Relaxed structures from a DFT study of F at the Σ13 (431)[-111] symmetric tilt grain boundary in bcc Mo

They can include metastable forms and reference structures, such as a clean host or a free molecule. Learned potentials proposed many of the starting structures, and made any amorphous part.

A periodic cell (FMo160), relaxed in r2SCAN with the first 24 atoms held:
161
Lattice="10.9146 0 0 -4.5478 9.2756 0 0 0 25.2111" pbc="T T T"
Mo 1.447 1.663 0.618
Mo 4.175 1.663 0.618
Mo 6.904 1.663 0.618
Mo 9.633 1.663 0.618
Mo -2.049 4.208 0.898
Mo 0.68 4.208 0.898
Mo 3.409 4.208 0.898
Mo 6.138 4.208 0.898
Mo -2.865 6.838 1.715
Mo -0.137 6.838 1.715
Mo 2.592 6.838 1.715
Mo 5.321 6.838 1.715
Mo -0.591 2.2 23.496
Mo 2.138 2.2 23.496
Mo 4.866 2.2 23.496
Mo 7.595 2.2 23.496
Mo -4.323 8.845 24.313
Mo -1.594 8.845 24.313
Mo 1.135 8.845 24.313
Mo 3.864 8.845 24.313
Mo -0.827 6.301 24.593
Mo 1.902 6.301 24.593
Mo 4.63 6.301 24.593
Mo 7.359 6.301 24.593
Mo -3.893 9.239 2.323
Mo -1.164 9.239 2.321
Mo 1.566 9.24 2.323
Mo 4.293 9.239 2.32
Mo -0.269 2.511 2.936
Mo 2.461 2.512 2.936
Mo 5.19 2.511 2.935
Mo 7.918 2.514 2.935
Mo -1.126 4.969 3.448
Mo 1.602 4.969 3.449
Mo 4.332 4.97 3.448
Mo 7.059 4.969 3.449
Mo -2.054 7.468 4.148
Mo 0.673 7.469 4.151
Mo 3.406 7.468 4.151
Mo 6.132 7.471 4.153
Mo 1.578 0.699 4.76
Mo 4.305 0.698 4.761
Mo 7.036 0.697 4.761
Mo 9.762 0.7 4.762
Mo 0.653 3.2 5.362
Mo 3.382 3.199 5.362
Mo 6.112 3.2 5.363
Mo 8.838 3.2 5.366
Mo -0.227 5.682 5.959
Mo 2.5 5.681 5.956
Mo 5.229 5.679 5.959
Mo 7.958 5.682 5.959
Mo -3.893 8.188 6.615
Mo -1.16 8.188 6.614
Mo 1.575 8.189 6.607
Mo 4.292 8.188 6.621
Mo -0.229 1.402 7.21
Mo 2.502 1.403 7.208
Mo 5.236 1.404 7.208
Mo 7.961 1.403 7.215
Mo -1.151 3.906 7.82
Mo 1.578 3.901 7.816
Mo 4.305 3.911 7.818
Mo 7.032 3.907 7.817
Mo -2.062 6.399 8.432
Mo 0.676 6.399 8.436
Mo 3.399 6.41 8.428
Mo 6.122 6.401 8.436
Mo -2.986 8.901 9.106
Mo -0.231 8.886 9.072
Mo 2.467 8.905 9.129
Mo 5.187 8.902 9.13
Mo 0.682 2.099 9.646
Mo 3.426 2.087 9.631
Mo 6.152 2.091 9.648
Mo 8.868 2.11 9.633
Mo -0.223 4.635 10.28
Mo 2.497 4.627 10.29
Mo 5.228 4.629 10.278
Mo 7.962 4.632 10.276
Mo -1.244 7.038 10.876
Mo 4.192 7.015 10.892
Mo 6.93 7.024 10.88
Mo 1.478 7.054 10.886
Mo 2.586 0.346 11.446
Mo 10.534 0.315 11.568
Mo 5.175 0.378 11.659
Mo 7.936 0.388 11.657
Mo -1.015 2.936 11.998
Mo 4.446 2.927 12.003
Mo 7.171 2.942 11.989
Mo 1.75 2.997 11.966
F 1.354 0.743 13.146
Mo -3.278 7.546 13.23
Mo -0.548 7.621 13.226
Mo 2.182 7.623 13.22
Mo 4.909 7.62 13.233
Mo 0.21 5.079 13.525
Mo 2.944 5.08 13.49
Mo 5.671 5.076 13.489
Mo 8.4 5.101 13.481
Mo 9.207 2.45 14.345
Mo 6.505 2.452 14.338
Mo 3.784 2.499 14.377
Mo 1.019 2.581 14.409
Mo 7.514 0.039 14.947
Mo 4.792 0.051 14.95
Mo 10.214 0.04 15.007
Mo 2.111 0.021 15.059
Mo -1.567 6.774 15.569
Mo 1.159 6.774 15.557
Mo 3.89 6.762 15.552
Mo 6.62 6.761 15.562
Mo -0.727 4.327 16.09
Mo 2.017 4.328 16.094
Mo 4.746 4.313 16.071
Mo 7.473 4.314 16.074
Mo 0.215 1.816 16.797
Mo 2.953 1.811 16.8
Mo 5.684 1.804 16.79
Mo 8.403 1.817 16.792
Mo -3.405 8.578 17.4
Mo -0.668 8.573 17.414
Mo 2.05 8.579 17.393
Mo 4.776 8.581 17.386
Mo -2.493 6.078 18.001
Mo 0.239 6.078 17.998
Mo 2.971 6.079 17.994
Mo 5.697 6.078 17.994
Mo -1.612 3.59 18.591
Mo 1.118 3.59 18.592
Mo 3.851 3.591 18.591
Mo 6.575 3.589 18.586
Mo 2.055 1.074 19.259
Mo 4.786 1.073 19.261
Mo 7.511 1.071 19.256
Mo 10.239 1.071 19.259
Mo -1.614 7.859 19.849
Mo 3.842 7.859 19.846
Mo 1.118 7.86 19.85
Mo 6.567 7.859 19.851
Mo -0.693 5.356 20.449
Mo 2.036 5.356 20.448
Mo 4.765 5.353 20.447
Mo 7.492 5.356 20.45
Mo 0.222 2.851 21.065
Mo 2.952 2.851 21.064
Mo 5.682 2.851 21.062
Mo 8.408 2.851 21.061
Mo 1.153 0.343 21.765
Mo 3.882 0.344 21.763
Mo 6.611 0.343 21.764
Mo 9.338 0.345 21.763
Mo -2.538 7.16 22.277
Mo 0.191 7.16 22.275
Mo 2.92 7.159 22.274
Mo 5.648 7.161 22.275
Mo -1.619 4.608 22.889
Mo 1.11 4.608 22.889
Mo 3.839 4.608 22.888
Mo 6.568 4.608 22.888

A periodic cell (FMo160), relaxed in r2SCAN with the first 24 atoms held:
161
Lattice="10.9146 0 0 -4.5478 9.2756 0 0 0 25.2111" pbc="T T T"
Mo 1.447 1.663 0.618
Mo 4.175 1.663 0.618
Mo 6.904 1.663 0.618
Mo 9.633 1.663 0.618
Mo -2.049 4.208 0.898
Mo 0.68 4.208 0.898
Mo 3.409 4.208 0.898
Mo 6.138 4.208 0.898
Mo -2.865 6.838 1.715
Mo -0.137 6.838 1.715
Mo 2.592 6.838 1.715
Mo 5.321 6.838 1.715
Mo -0.591 2.2 23.496
Mo 2.138 2.2 23.496
Mo 4.866 2.2 23.496
Mo 7.595 2.2 23.496
Mo -4.323 8.845 24.313
Mo -1.594 8.845 24.313
Mo 1.135 8.845 24.313
Mo 3.864 8.845 24.313
Mo -0.827 6.301 24.593
Mo 1.902 6.301 24.593
Mo 4.63 6.301 24.593
Mo 7.359 6.301 24.593
Mo -3.896 9.237 2.32
Mo -1.167 9.238 2.321
Mo 1.564 9.238 2.321
Mo 4.292 9.238 2.321
Mo -0.272 2.51 2.936
Mo 2.456 2.509 2.936
Mo 5.186 2.508 2.936
Mo 7.916 2.509 2.935
Mo -1.13 4.966 3.447
Mo 1.599 4.965 3.447
Mo 4.327 4.965 3.448
Mo 7.056 4.965 3.447
Mo 0.671 7.464 4.147
Mo -2.061 7.466 4.152
Mo 3.399 7.463 4.15
Mo 6.128 7.464 4.152
Mo 1.57 0.695 4.76
Mo 4.301 0.692 4.758
Mo 7.03 0.691 4.761
Mo 9.759 0.691 4.761
Mo 0.644 3.195 5.363
Mo 3.376 3.195 5.362
Mo 6.104 3.194 5.362
Mo 8.832 3.194 5.366
Mo -0.235 5.675 5.956
Mo 2.495 5.677 5.96
Mo 5.222 5.675 5.958
Mo 7.949 5.673 5.958
Mo -3.901 8.18 6.622
Mo -1.174 8.181 6.61
Mo 1.563 8.178 6.612
Mo 4.294 8.181 6.614
Mo -0.234 1.394 7.213
Mo 2.489 1.395 7.203
Mo 5.223 1.393 7.205
Mo 7.956 1.393 7.207
Mo -1.163 3.896 7.82
Mo 1.567 3.897 7.817
Mo 4.299 3.895 7.817
Mo 7.023 3.897 7.824
Mo -2.076 6.388 8.433
Mo 0.655 6.386 8.431
Mo 3.393 6.39 8.44
Mo 6.117 6.397 8.436
Mo -3.008 8.891 9.125
Mo -0.276 8.871 9.079
Mo 2.483 8.881 9.085
Mo 5.189 8.895 9.127
Mo 0.676 2.094 9.634
Mo 3.405 2.088 9.629
Mo 6.151 2.076 9.633
Mo 8.871 2.08 9.643
Mo -0.232 4.627 10.278
Mo 2.493 4.626 10.277
Mo 5.204 4.615 10.295
Mo 7.95 4.621 10.278
Mo -1.266 7.012 10.885
Mo 1.482 7.031 10.881
Mo 4.204 7.038 10.893
Mo 6.926 7.019 10.891
Mo 5.208 0.261 11.422
Mo 2.417 0.317 11.575
Mo 7.944 0.387 11.653
Mo 10.637 0.385 11.675
Mo 4.37 2.916 11.917
Mo -1.006 2.935 11.993
Mo 1.707 2.905 11.989
Mo 7.196 2.95 11.984
Mo -3.258 7.636 13.219
Mo -0.529 7.624 13.211
Mo 4.925 7.632 13.223
Mo 2.194 7.67 13.221
F 4.981 1.295 13.33
Mo -2.488 5.102 13.474
Mo 0.238 5.105 13.472
Mo 2.96 5.104 13.48
Mo 5.694 5.088 13.457
Mo 1.051 2.484 14.355
Mo 6.615 2.519 14.405
Mo 9.235 2.473 14.351
Mo 3.699 2.601 14.434
Mo 2.083 0.059 14.947
Mo 10.276 0.054 14.945
Mo 7.583 0.043 14.98
Mo 0.28 9.262 15.059
Mo 3.906 6.777 15.548
Mo 6.637 6.776 15.548
Mo -1.56 6.774 15.552
Mo 1.172 6.784 15.555
Mo -0.701 4.331 16.076
Mo 4.746 4.328 16.077
Mo 7.491 4.323 16.076
Mo 2.005 4.353 16.099
Mo 0.233 1.82 16.789
Mo 2.958 1.823 16.802
Mo 5.697 1.821 16.805
Mo 8.436 1.813 16.806
Mo -3.398 8.589 17.387
Mo -0.673 8.579 17.403
Mo 2.074 8.581 17.414
Mo 4.795 8.585 17.398
Mo -2.481 6.088 17.995
Mo 0.24 6.09 18.003
Mo 2.976 6.086 17.992
Mo 5.708 6.088 17.992
Mo -1.601 3.598 18.588
Mo 1.124 3.598 18.592
Mo 3.854 3.6 18.594
Mo 6.584 3.598 18.59
Mo 2.059 1.079 19.259
Mo 4.791 1.079 19.26
Mo 7.522 1.078 19.261
Mo 10.25 1.077 19.259
Mo -1.613 7.866 19.85
Mo 1.122 7.863 19.849
Mo 6.58 7.864 19.844
Mo 3.853 7.866 19.851
Mo 2.041 5.363 20.448
Mo 4.77 5.363 20.448
Mo 7.499 5.36 20.448
Mo -0.688 5.361 20.451
Mo 0.227 2.856 21.063
Mo 2.956 2.856 21.064
Mo 5.685 2.856 21.065
Mo 8.412 2.856 21.062
Mo 1.156 0.348 21.763
Mo 3.886 0.347 21.764
Mo 6.615 0.348 21.764
Mo 9.344 0.346 21.762
Mo -2.537 7.163 22.274
Mo 0.194 7.164 22.277
Mo 2.922 7.163 22.277
Mo 5.651 7.162 22.275
Mo -1.616 4.61 22.889
Mo 1.112 4.61 22.889
Mo 3.84 4.609 22.887
Mo 6.57 4.609 22.889

A periodic cell (FMo160), relaxed in r2SCAN with the first 24 atoms held:
161
Lattice="10.9146 0 0 -4.5478 9.2756 0 0 0 25.2111" pbc="T T T"
Mo 1.447 1.663 0.618
Mo 4.175 1.663 0.618
Mo 6.904 1.663 0.618
Mo 9.633 1.663 0.618
Mo -2.049 4.208 0.898
Mo 0.68 4.208 0.898
Mo 3.409 4.208 0.898
Mo 6.138 4.208 0.898
Mo -2.865 6.838 1.715
Mo -0.137 6.838 1.715
Mo 2.592 6.838 1.715
Mo 5.321 6.838 1.715
Mo -0.591 2.2 23.496
Mo 2.138 2.2 23.496
Mo 4.866 2.2 23.496
Mo 7.595 2.2 23.496
Mo -4.323 8.845 24.313
Mo -1.594 8.845 24.313
Mo 1.135 8.845 24.313
Mo 3.864 8.845 24.313
Mo -0.827 6.301 24.593
Mo 1.902 6.301 24.593
Mo 4.63 6.301 24.593
Mo 7.359 6.301 24.593
Mo -3.892 9.239 2.321
Mo -1.164 9.238 2.323
Mo 1.565 9.238 2.321
Mo 4.295 9.239 2.323
Mo -0.267 2.512 2.935
Mo 2.46 2.51 2.937
Mo 5.19 2.51 2.936
Mo 7.919 2.51 2.936
Mo -1.127 4.967 3.449
Mo 1.603 4.967 3.448
Mo 4.331 4.967 3.449
Mo 7.061 4.968 3.448
Mo 0.675 7.465 4.148
Mo -2.054 7.469 4.154
Mo 3.402 7.467 4.151
Mo 6.135 7.466 4.151
Mo 1.577 0.697 4.762
Mo 4.307 0.696 4.76
Mo 7.035 0.695 4.762
Mo 9.765 0.694 4.761
Mo 0.653 3.197 5.366
Mo 3.382 3.197 5.363
Mo 6.111 3.196 5.362
Mo 8.841 3.197 5.364
Mo -0.227 5.678 5.959
Mo 2.502 5.678 5.96
Mo 5.229 5.678 5.957
Mo 7.958 5.676 5.96
Mo -3.893 8.184 6.622
Mo -1.164 8.184 6.615
Mo 1.569 8.184 6.615
Mo 4.304 8.185 6.608
Mo -0.224 1.399 7.215
Mo 2.501 1.398 7.21
Mo 5.231 1.398 7.208
Mo 7.965 1.399 7.208
Mo -1.153 3.902 7.818
Mo 1.578 3.901 7.821
Mo 4.307 3.897 7.817
Mo 7.035 3.906 7.818
Mo -2.063 6.396 8.436
Mo 0.667 6.394 8.433
Mo 3.405 6.394 8.436
Mo 6.128 6.405 8.428
Mo -2.999 8.896 9.131
Mo -0.257 8.896 9.106
Mo 2.498 8.881 9.073
Mo 5.196 8.9 9.129
Mo 0.683 2.104 9.634
Mo 3.411 2.093 9.646
Mo 6.156 2.082 9.631
Mo 8.881 2.086 9.649
Mo -0.224 4.627 10.277
Mo 2.506 4.63 10.281
Mo 5.227 4.621 10.29
Mo 7.957 4.623 10.279
Mo -1.256 7.018 10.881
Mo 1.485 7.032 10.876
Mo 4.207 7.048 10.886
Mo 6.922 7.009 10.893
Mo 5.315 0.34 11.447
Mo 2.348 0.309 11.568
Mo 7.905 0.372 11.66
Mo 10.665 0.382 11.657
Mo -1.015 2.936 11.989
Mo 1.715 2.93 11.998
Mo 7.175 2.92 12.004
Mo 4.48 2.992 11.967
F 4.082 0.736 13.145
Mo -0.549 7.541 13.23
Mo -3.277 7.613 13.234
Mo 2.181 7.614 13.226
Mo 4.911 7.617 13.22
Mo 0.216 5.096 13.48
Mo 2.939 5.072 13.527
Mo 5.673 5.073 13.492
Mo 8.4 5.07 13.488
Mo 1.022 2.444 14.345
Mo 9.233 2.446 14.339
Mo 6.513 2.492 14.377
Mo 3.747 2.574 14.409
Mo 10.243 0.033 14.947
Mo 2.028 0.035 15.007
Mo 7.521 0.044 14.95
Mo 4.84 0.015 15.06
Mo -1.566 6.756 15.563
Mo 1.162 6.768 15.569
Mo 3.888 6.767 15.558
Mo 6.619 6.756 15.553
Mo -0.713 4.309 16.074
Mo 2.002 4.322 16.091
Mo 4.746 4.322 16.094
Mo 7.475 4.307 16.071
Mo 0.216 1.812 16.792
Mo 2.943 1.811 16.797
Mo 5.682 1.806 16.801
Mo 8.412 1.799 16.79
Mo -3.41 8.576 17.387
Mo -0.676 8.573 17.401
Mo 2.061 8.568 17.414
Mo 4.778 8.574 17.394
Mo -2.489 6.073 17.994
Mo 0.236 6.073 18.001
Mo 2.968 6.073 17.998
Mo 5.699 6.074 17.995
Mo -1.611 3.584 18.586
Mo 1.116 3.586 18.591
Mo 3.847 3.586 18.593
Mo 6.58 3.586 18.592
Mo 2.053 1.067 19.259
Mo 4.783 1.07 19.26
Mo 7.515 1.069 19.261
Mo 10.24 1.067 19.256
Mo 1.115 7.855 19.849
Mo 6.571 7.856 19.846
Mo -1.619 7.855 19.852
Mo 3.847 7.856 19.851
Mo -0.693 5.353 20.45
Mo 2.036 5.353 20.449
Mo 4.765 5.353 20.449
Mo 7.494 5.35 20.447
Mo 0.222 2.849 21.061
Mo 2.951 2.849 21.065
Mo 5.681 2.848 21.065
Mo 8.41 2.848 21.063
Mo 1.151 0.343 21.763
Mo 3.882 0.341 21.765
Mo 6.611 0.342 21.764
Mo 9.34 0.341 21.764
Mo -2.538 7.159 22.275
Mo 0.191 7.159 22.277
Mo 2.919 7.158 22.275
Mo 5.649 7.157 22.274
Mo -1.618 4.607 22.889
Mo 1.11 4.607 22.89
Mo 3.839 4.607 22.889
Mo 6.568 4.607 22.888

A periodic cell (FMo160), relaxed in r2SCAN with the first 24 atoms held:
161
Lattice="10.9146 0 0 -4.5478 9.2756 0 0 0 25.2111" pbc="T T T"
Mo 1.447 1.663 0.618
Mo 4.175 1.663 0.618
Mo 6.904 1.663 0.618
Mo 9.633 1.663 0.618
Mo -2.049 4.208 0.898
Mo 0.68 4.208 0.898
Mo 3.409 4.208 0.898
Mo 6.138 4.208 0.898
Mo -2.865 6.838 1.715
Mo -0.137 6.838 1.715
Mo 2.592 6.838 1.715
Mo 5.321 6.838 1.715
Mo -0.591 2.2 23.496
Mo 2.138 2.2 23.496
Mo 4.866 2.2 23.496
Mo 7.595 2.2 23.496
Mo -4.323 8.845 24.313
Mo -1.594 8.845 24.313
Mo 1.135 8.845 24.313
Mo 3.864 8.845 24.313
Mo -0.827 6.301 24.593
Mo 1.902 6.301 24.593
Mo 4.63 6.301 24.593
Mo 7.359 6.301 24.593
Mo -3.89 9.242 2.327
Mo -1.162 9.243 2.326
Mo 1.566 9.242 2.322
Mo 4.295 9.241 2.325
Mo -0.26 2.514 2.94
Mo 2.467 2.513 2.939
Mo 5.196 2.514 2.938
Mo 7.925 2.514 2.938
Mo 1.611 4.973 3.45
Mo 7.069 4.972 3.45
Mo -1.12 4.97 3.451
Mo 4.34 4.973 3.451
Mo -2.052 7.475 4.154
Mo 0.675 7.474 4.151
Mo 3.407 7.478 4.152
Mo 6.14 7.476 4.152
Mo 1.587 0.703 4.774
Mo 4.316 0.701 4.77
Mo 7.047 0.702 4.768
Mo 9.772 0.704 4.77
Mo 0.666 3.2 5.368
Mo 3.398 3.201 5.367
Mo 6.127 3.203 5.371
Mo 8.85 3.204 5.371
Mo -0.212 5.689 5.955
Mo 2.518 5.69 5.953
Mo 5.253 5.689 5.957
Mo 7.979 5.694 5.959
Mo -3.874 8.211 6.635
Mo -1.145 8.209 6.636
Mo 1.584 8.208 6.619
Mo 4.324 8.202 6.621
Mo -0.211 1.412 7.236
Mo 2.524 1.418 7.229
Mo 5.252 1.418 7.223
Mo 7.983 1.406 7.232
Mo -1.13 3.902 7.818
Mo 1.607 3.903 7.812
Mo 4.332 3.915 7.813
Mo 7.065 3.912 7.829
Mo -2.043 6.417 8.428
Mo 0.685 6.412 8.405
Mo 3.425 6.415 8.41
Mo 6.157 6.428 8.422
Mo 2.52 8.903 9.046
Mo -2.971 8.929 9.148
Mo -0.251 8.92 9.129
Mo 5.216 8.928 9.174
Mo 6.181 2.153 9.635
Mo 0.734 2.112 9.674
Mo 3.482 2.094 9.68
Mo 8.908 2.091 9.699
Mo 2.532 4.649 10.233
Mo -0.191 4.65 10.227
Mo 5.278 4.691 10.238
Mo 8.018 4.679 10.259
Mo 1.443 6.942 10.816
Mo 4.244 6.99 10.844
Mo -1.242 7.081 10.88
Mo 6.96 7.084 10.884
F 2.236 9.052 11.237
Mo -0.075 0.478 11.791
Mo 2.598 0.485 11.781
Mo 1.745 3.014 11.997
Mo 7.214 3.04 11.986
Mo -0.941 3.074 12.008
Mo 4.458 3.06 12.01
Mo 5.133 0.659 12.194
Mo 8.396 0.635 12.404
Mo 2.134 7.505 13.224
Mo -3.308 7.59 13.225
Mo -0.607 7.554 13.242
Mo 4.866 7.558 13.216
Mo 0.17 5.038 13.548
Mo 8.361 5.046 13.548
Mo 2.9 5.051 13.562
Mo 5.646 5.065 13.558
Mo 1.036 2.435 14.336
Mo 3.75 2.454 14.348
Mo 6.486 2.457 14.328
Mo 9.222 2.458 14.335
Mo 2.019 0.03 14.933
Mo 4.744 0.028 14.934
Mo 7.467 0.021 14.942
Mo 10.218 0.024 14.934
Mo 1.138 6.761 15.547
Mo -1.595 6.758 15.57
Mo 3.861 6.757 15.571
Mo 6.589 6.76 15.566
Mo -0.726 4.301 16.095
Mo 1.994 4.297 16.093
Mo 4.726 4.297 16.09
Mo 7.457 4.295 16.082
Mo 0.194 1.79 16.775
Mo 2.923 1.785 16.782
Mo 5.65 1.79 16.779
Mo 8.382 1.788 16.774
Mo -3.437 8.564 17.39
Mo -0.711 8.561 17.395
Mo 2.014 8.565 17.386
Mo 4.748 8.567 17.383
Mo -2.517 6.059 17.998
Mo 0.212 6.056 18
Mo 2.942 6.063 17.995
Mo 5.674 6.063 17.995
Mo -1.63 3.57 18.589
Mo 1.102 3.57 18.591
Mo 3.829 3.573 18.59
Mo 6.558 3.57 18.588
Mo 10.221 1.061 19.25
Mo 2.035 1.062 19.252
Mo 4.763 1.063 19.253
Mo 7.493 1.062 19.254
Mo -1.629 7.853 19.841
Mo 1.102 7.854 19.842
Mo 3.829 7.852 19.843
Mo 6.556 7.852 19.842
Mo -0.705 5.349 20.446
Mo 2.025 5.348 20.448
Mo 4.752 5.348 20.447
Mo 7.481 5.347 20.447
Mo 0.213 2.844 21.058
Mo 2.942 2.843 21.059
Mo 5.67 2.844 21.059
Mo 8.4 2.844 21.059
Mo 1.144 0.337 21.762
Mo 3.873 0.336 21.762
Mo 6.601 0.338 21.761
Mo 9.33 0.338 21.761
Mo -2.548 7.155 22.273
Mo 0.182 7.155 22.273
Mo 2.911 7.156 22.273
Mo 5.64 7.156 22.273
Mo -1.624 4.606 22.888
Mo 1.105 4.606 22.888
Mo 3.834 4.607 22.888
Mo 6.562 4.606 22.889

A periodic cell (FMo160), relaxed in r2SCAN with the first 24 atoms held:
161
Lattice="10.9146 0 0 -4.5478 9.2756 0 0 0 25.2111" pbc="T T T"
Mo 1.447 1.663 0.618
Mo 4.175 1.663 0.618
Mo 6.904 1.663 0.618
Mo 9.633 1.663 0.618
Mo -2.049 4.208 0.898
Mo 0.68 4.208 0.898
Mo 3.409 4.208 0.898
Mo 6.138 4.208 0.898
Mo -2.865 6.838 1.715
Mo -0.137 6.838 1.715
Mo 2.592 6.838 1.715
Mo 5.321 6.838 1.715
Mo -0.591 2.2 23.496
Mo 2.138 2.2 23.496
Mo 4.866 2.2 23.496
Mo 7.595 2.2 23.496
Mo -4.323 8.845 24.313
Mo -1.594 8.845 24.313
Mo 1.135 8.845 24.313
Mo 3.864 8.845 24.313
Mo -0.827 6.301 24.593
Mo 1.902 6.301 24.593
Mo 4.63 6.301 24.593
Mo 7.359 6.301 24.593
Mo -3.89 9.24 2.322
Mo -1.162 9.241 2.325
Mo 1.568 9.241 2.326
Mo 4.296 9.241 2.322
Mo -0.262 2.512 2.937
Mo 2.466 2.512 2.937
Mo 5.195 2.513 2.938
Mo 7.924 2.511 2.939
Mo 1.608 4.968 3.449
Mo 4.336 4.967 3.449
Mo 7.067 4.971 3.449
Mo -1.119 4.969 3.45
Mo 0.683 7.469 4.144
Mo 6.133 7.47 4.147
Mo -2.05 7.473 4.154
Mo 3.405 7.468 4.151
Mo 1.587 0.701 4.768
Mo 4.314 0.702 4.766
Mo 7.043 0.697 4.768
Mo 9.774 0.697 4.768
Mo 0.666 3.198 5.37
Mo 3.392 3.203 5.371
Mo 6.121 3.199 5.365
Mo 8.852 3.2 5.364
Mo -0.209 5.681 5.963
Mo 2.512 5.689 5.957
Mo 5.243 5.686 5.957
Mo 7.972 5.686 5.955
Mo -3.874 8.199 6.63
Mo -1.125 8.191 6.601
Mo 1.573 8.202 6.629
Mo 4.304 8.2 6.626
Mo -0.214 1.417 7.225
Mo 2.519 1.399 7.226
Mo 5.242 1.405 7.23
Mo 7.97 1.416 7.213
Mo -1.135 3.912 7.817
Mo 1.594 3.897 7.841
Mo 4.322 3.895 7.814
Mo 7.06 3.9 7.81
Mo -2.049 6.415 8.426
Mo 0.673 6.422 8.439
Mo 3.393 6.4 8.418
Mo 6.13 6.396 8.414
Mo -2.895 8.884 9.009
Mo 2.482 8.91 9.133
Mo 5.109 8.891 9.09
Mo -0.268 8.929 9.17
Mo 3.452 2.092 9.704
Mo 6.182 2.103 9.659
Mo 8.9 2.109 9.661
Mo 0.735 2.162 9.653
Mo 5.275 4.638 10.234
Mo 2.56 4.677 10.243
Mo 7.989 4.641 10.266
Mo -0.205 4.67 10.265
F -4.25 9.21 10.614
Mo 6.904 6.926 10.881
Mo 4.156 7.021 10.902
Mo -1.282 7.071 10.878
Mo 1.461 7.076 10.889
Mo 8.014 0.419 11.695
Mo 5.386 0.463 11.745
Mo -0.989 2.987 12.007
Mo 4.531 3.047 12
Mo 7.218 2.967 12.005
Mo 1.779 3.081 11.983
Mo 2.816 0.624 12.253
Mo 0.071 0.693 12.618
Mo -3.352 7.557 13.229
Mo -0.604 7.596 13.21
Mo 2.145 7.592 13.231
Mo 4.845 7.58 13.205
Mo 0.186 5.067 13.545
Mo 2.918 5.063 13.546
Mo 5.647 5.057 13.524
Mo 8.368 5.064 13.509
Mo 1.047 2.483 14.339
Mo 3.769 2.463 14.325
Mo 6.5 2.453 14.349
Mo 9.204 2.471 14.36
Mo 4.749 0.043 14.916
Mo 7.477 0.039 14.942
Mo 2.036 0.026 14.954
Mo 10.203 0.028 14.995
Mo -1.596 6.769 15.561
Mo 1.13 6.772 15.561
Mo 3.868 6.767 15.564
Mo 6.588 6.76 15.566
Mo -0.73 4.308 16.083
Mo 2.009 4.315 16.092
Mo 4.733 4.309 16.09
Mo 7.454 4.308 16.087
Mo 0.203 1.801 16.794
Mo 2.929 1.801 16.777
Mo 5.653 1.799 16.774
Mo 8.383 1.794 16.792
Mo -3.435 8.569 17.399
Mo -0.701 8.574 17.388
Mo 2.019 8.572 17.385
Mo 4.744 8.565 17.409
Mo -2.51 6.07 17.994
Mo 0.214 6.072 17.995
Mo 2.94 6.063 17.995
Mo 5.672 6.062 18.001
Mo -1.626 3.58 18.59
Mo 1.102 3.581 18.591
Mo 3.834 3.577 18.592
Mo 6.561 3.579 18.592
Mo 2.041 1.067 19.255
Mo 4.767 1.067 19.252
Mo 7.491 1.071 19.257
Mo 10.224 1.07 19.262
Mo -1.625 7.857 19.848
Mo 1.102 7.856 19.843
Mo 3.83 7.86 19.841
Mo 6.563 7.857 19.848
Mo -0.705 5.353 20.448
Mo 2.025 5.353 20.447
Mo 4.753 5.354 20.446
Mo 7.483 5.353 20.448
Mo 0.213 2.848 21.061
Mo 2.943 2.847 21.06
Mo 5.671 2.848 21.06
Mo 8.399 2.848 21.06
Mo 1.146 0.341 21.764
Mo 3.874 0.34 21.762
Mo 6.601 0.339 21.763
Mo 9.33 0.339 21.763
Mo -2.545 7.157 22.275
Mo 0.184 7.158 22.274
Mo 2.91 7.157 22.275
Mo 5.639 7.157 22.274
Mo -1.624 4.608 22.889
Mo 1.105 4.608 22.888
Mo 3.834 4.608 22.89
Mo 6.562 4.606 22.888
